Relaxed structures from a DFT study of Mn at the Σ9 (221)[1-10] symmetric tilt grain boundary in fcc Ir

They can include metastable forms and reference structures, such as a clean host or a free molecule. Learned potentials proposed many of the starting structures, and made any amorphous part.

A slab (Ir151Mn, net moment 4 μB), relaxed in r2SCAN with the first 24 atoms held:
152
Lattice="5.4376 8.1564 0 -5.4376 8.1564 0 0 0 36.75" pbc="T T F"
Ir -2.041 6.624 16.655
Ir 0.678 6.623 16.655
Ir 3.397 6.624 16.655
Ir 0.678 14.78 16.655
Ir -0.682 4.281 17.218
Ir 2.037 4.28 17.218
Ir -0.681 12.437 17.218
Ir 2.037 12.437 17.218
Ir 0.678 2.099 17.826
Ir -2.041 10.255 17.826
Ir 0.678 10.255 17.826
Ir 3.397 10.255 17.826
Ir -3.401 6.177 18.92
Ir -0.682 6.177 18.92
Ir 2.037 6.177 18.92
Ir -0.681 14.333 18.92
Ir -4.76 8.358 19.527
Ir -2.041 8.359 19.527
Ir 0.678 8.359 19.527
Ir 3.397 8.359 19.527
Ir -0.682 2.546 20.09
Ir -3.401 10.701 20.09
Ir -0.681 10.702 20.09
Ir 2.037 10.702 20.09
Ir 0.675 1.945 6.501
Ir -2.044 10.101 6.501
Ir 0.675 10.101 6.501
Ir 3.394 10.101 6.501
Ir -3.404 7.926 7.083
Ir -0.685 7.926 7.083
Ir 2.033 7.926 7.083
Ir 4.752 7.926 7.083
Ir -2.046 5.709 7.699
Ir 0.673 5.709 7.699
Ir 3.392 5.709 7.699
Ir 0.673 13.866 7.699
Ir -0.685 3.439 8.208
Ir 2.034 3.439 8.208
Ir -0.685 11.596 8.208
Ir 2.034 11.596 8.208
Ir 0.676 1.146 8.962
Ir -2.043 9.303 8.962
Ir 0.676 9.302 8.962
Ir 3.395 9.302 8.962
Ir -3.402 7.008 9.602
Ir -0.684 7.008 9.602
Ir 2.035 7.008 9.602
Ir -0.684 15.164 9.602
Ir -2.041 4.743 10.197
Ir 0.678 4.743 10.197
Ir -2.041 12.899 10.197
Ir 0.678 12.899 10.197
Ir -0.684 2.491 10.86
Ir -3.403 10.648 10.86
Ir -0.684 10.648 10.86
Ir 2.035 10.648 10.86
Ir -4.764 8.377 11.476
Ir -2.045 8.377 11.476
Ir 0.674 8.377 11.476
Ir 3.393 8.377 11.476
Ir -3.403 6.125 12.144
Ir -0.684 6.125 12.144
Ir 2.035 6.125 12.144
Ir -0.684 14.281 12.144
Ir -2.042 3.884 12.763
Ir 0.677 3.884 12.763
Ir -2.042 12.04 12.763
Ir 0.677 12.04 12.763
Ir -0.683 1.597 13.4
Ir -3.402 9.753 13.4
Ir -0.683 9.753 13.4
Ir 2.036 9.753 13.4
Ir -4.762 7.478 14.069
Ir -2.043 7.478 14.069
Ir 0.676 7.478 14.07
Ir 3.395 7.478 14.069
Ir -3.402 5.225 14.695
Ir -0.684 5.225 14.695
Ir 2.035 5.225 14.695
Ir -0.683 13.382 14.695
Ir 0.677 2.956 15.317
Ir -2.042 11.112 15.318
Ir 0.677 11.112 15.318
Ir 3.396 11.113 15.318
Ir -3.402 8.847 15.96
Ir -0.683 8.847 15.96
Ir 2.036 8.847 15.96
Ir 4.755 8.847 15.96
Ir -2.041 4.767 20.784
Ir 0.678 4.769 20.782
Ir -2.041 12.922 20.784
Ir 0.678 12.925 20.782
Ir -3.4 7.032 21.428
Ir -0.681 7.033 21.428
Ir 2.039 7.033 21.425
Ir -0.682 15.189 21.425
Ir 0.677 1.146 22.046
Ir 0.678 9.302 22.046
Ir 3.397 9.302 22.049
Ir -2.041 9.299 22.061
Ir -0.68 3.398 22.674
Ir 2.035 3.398 22.674
Ir -0.68 11.554 22.675
Ir 2.036 11.554 22.674
Ir -2.04 5.671 23.34
Ir 0.679 5.67 23.341
Ir 3.398 5.669 23.345
Ir 0.678 13.827 23.34
Ir -3.404 7.953 23.989
Ir -0.675 7.953 23.988
Ir 2.041 7.959 23.977
Ir 4.756 7.958 23.978
Ir 0.682 2.044 24.6
Ir -2.04 10.198 24.596
Ir 0.675 10.201 24.599
Ir 3.398 10.201 24.598
Ir -0.68 4.295 25.27
Ir 2.038 4.295 25.27
Ir -0.682 12.452 25.271
Ir 2.035 12.452 25.269
Ir -2.039 6.566 25.887
Ir 0.674 6.571 25.871
Ir 3.398 6.562 25.877
Ir 0.686 14.727 25.871
Ir -3.392 8.824 26.544
Ir -0.683 8.825 26.544
Ir 2.042 8.816 26.541
Ir 4.759 8.817 26.541
Ir 3.398 11.083 27.14
Ir 0.695 2.929 27.152
Ir -2.039 11.108 27.184
Ir 0.664 11.086 27.15
Ir -3.401 5.233 27.777
Ir -0.676 5.232 27.776
Ir 2.049 5.221 27.79
Ir -0.689 13.377 27.79
Ir -4.758 7.514 28.528
Ir -2.04 7.529 28.539
Ir 0.677 7.514 28.526
Ir 3.397 7.478 28.53
Ir -0.681 1.616 29.039
Ir -3.433 9.779 29.044
Ir -0.649 9.776 29.045
Ir 2.037 9.772 29.04
Ir -2.041 3.838 29.663
Ir 0.641 3.845 29.652
Ir 0.715 12.002 29.652
Mn -2.04 11.909 29.886
Ir -3.401 6.019 30.241
Ir -0.676 6.019 30.24
Ir 2.056 5.993 30.239
Ir -0.698 14.149 30.24

A slab (Ir151Mn, net moment 2.4 μB), relaxed in r2SCAN with the first 24 atoms held:
152
Lattice="5.4376 8.1564 0 -5.4376 8.1564 0 0 0 36.75" pbc="T T F"
Ir -2.041 6.624 16.655
Ir 0.678 6.623 16.655
Ir 3.397 6.624 16.655
Ir 0.678 14.78 16.655
Ir -0.682 4.281 17.218
Ir 2.037 4.28 17.218
Ir -0.681 12.437 17.218
Ir 2.037 12.437 17.218
Ir 0.678 2.099 17.826
Ir -2.041 10.255 17.826
Ir 0.678 10.255 17.826
Ir 3.397 10.255 17.826
Ir -3.401 6.177 18.92
Ir -0.682 6.177 18.92
Ir 2.037 6.177 18.92
Ir -0.681 14.333 18.92
Ir -4.76 8.358 19.527
Ir -2.041 8.359 19.527
Ir 0.678 8.359 19.527
Ir 3.397 8.359 19.527
Ir -0.682 2.546 20.09
Ir -3.401 10.701 20.09
Ir -0.681 10.702 20.09
Ir 2.037 10.702 20.09
Ir 0.685 1.941 6.502
Ir -2.034 10.097 6.502
Ir 0.685 10.097 6.502
Ir 3.404 10.097 6.502
Ir -3.394 7.922 7.085
Ir -0.675 7.922 7.085
Ir 2.044 7.922 7.085
Ir 4.762 7.922 7.085
Ir -2.036 5.705 7.7
Ir 0.683 5.705 7.7
Ir 3.401 5.705 7.7
Ir 0.683 13.862 7.7
Ir -0.675 3.435 8.209
Ir 2.044 3.435 8.209
Ir -0.675 11.591 8.209
Ir 2.044 11.591 8.209
Ir 0.686 1.142 8.963
Ir -2.033 9.298 8.963
Ir 0.686 9.298 8.963
Ir 3.405 9.298 8.963
Ir -3.393 7.004 9.603
Ir -0.674 7.004 9.603
Ir 2.045 7.004 9.604
Ir -0.674 15.16 9.604
Ir -2.032 4.739 10.198
Ir 0.687 4.739 10.198
Ir -2.032 12.896 10.198
Ir 0.687 12.896 10.198
Ir -0.675 2.488 10.861
Ir -3.394 10.644 10.861
Ir -0.675 10.644 10.861
Ir 2.044 10.644 10.861
Ir -4.756 8.374 11.477
Ir -2.037 8.374 11.477
Ir 0.682 8.374 11.477
Ir 3.4 8.374 11.477
Ir -3.396 6.122 12.145
Ir -0.677 6.122 12.145
Ir 2.042 6.122 12.145
Ir -0.677 14.278 12.145
Ir -2.035 3.881 12.764
Ir 0.683 3.881 12.763
Ir -2.035 12.038 12.764
Ir 0.683 12.038 12.763
Ir -0.678 1.594 13.401
Ir -3.396 9.751 13.401
Ir -0.678 9.751 13.401
Ir 2.041 9.751 13.401
Ir -4.757 7.476 14.07
Ir -2.038 7.476 14.07
Ir 0.681 7.476 14.07
Ir 3.399 7.476 14.07
Ir -3.398 5.223 14.696
Ir -0.68 5.223 14.696
Ir 2.039 5.223 14.696
Ir -0.68 13.38 14.696
Ir 0.68 2.954 15.318
Ir -2.038 11.111 15.318
Ir 0.681 11.111 15.318
Ir 3.399 11.111 15.318
Ir -3.399 8.846 15.961
Ir -0.68 8.846 15.961
Ir 2.039 8.846 15.96
Ir 4.757 8.846 15.961
Ir -2.041 4.768 20.784
Ir 0.678 4.768 20.784
Ir -2.041 12.924 20.783
Ir 0.677 12.924 20.783
Ir -3.4 7.033 21.427
Ir -0.681 7.032 21.443
Ir 2.038 7.033 21.427
Ir -0.681 15.192 21.426
Ir 0.678 1.146 22.049
Ir -2.042 9.303 22.047
Ir 0.677 9.303 22.048
Ir 3.395 9.303 22.049
Ir -0.683 3.397 22.673
Ir 2.039 3.398 22.671
Ir -0.682 11.554 22.677
Ir 2.035 11.554 22.671
Ir 3.4 5.674 23.342
Ir 0.675 13.83 23.342
Ir -2.046 5.666 23.351
Ir 0.683 5.666 23.351
Ir -3.398 7.962 23.982
Ir -0.681 7.955 23.977
Ir 2.038 7.963 23.982
Ir 4.756 7.961 23.981
Ir 0.679 2.047 24.599
Ir -2.039 10.201 24.606
Ir 0.676 10.2 24.607
Ir 3.396 10.204 24.599
Ir -0.682 4.299 25.27
Ir 2.031 4.302 25.255
Ir -0.682 12.451 25.271
Ir 2.041 12.458 25.256
Ir -2.04 6.571 25.887
Ir 0.676 6.572 25.887
Ir 3.397 6.566 25.884
Ir 0.677 14.723 25.884
Ir 4.757 8.821 26.544
Ir -3.388 8.829 26.553
Ir -0.681 8.838 26.551
Ir 2.027 8.829 26.553
Ir 0.685 2.934 27.137
Ir 3.392 11.091 27.137
Ir -2.028 11.072 27.164
Ir 0.666 11.073 27.165
Ir -3.401 5.214 27.769
Ir -0.681 5.223 27.778
Ir 2.038 5.215 27.768
Ir -0.681 13.356 27.785
Ir -4.755 7.513 28.529
Ir -2.045 7.538 28.527
Ir 0.682 7.539 28.529
Ir 3.393 7.514 28.527
Ir -0.682 1.638 29.049
Ir -3.443 9.775 29.038
Ir 2.077 9.775 29.038
Mn -0.683 9.714 29.265
Ir -2.055 3.854 29.654
Ir 0.69 3.855 29.653
Ir -2.041 12.026 29.663
Ir 0.677 12.024 29.662
Ir -3.39 6.025 30.239
Ir -0.681 6.048 30.224
Ir 2.028 6.026 30.238
Ir -0.681 14.186 30.241
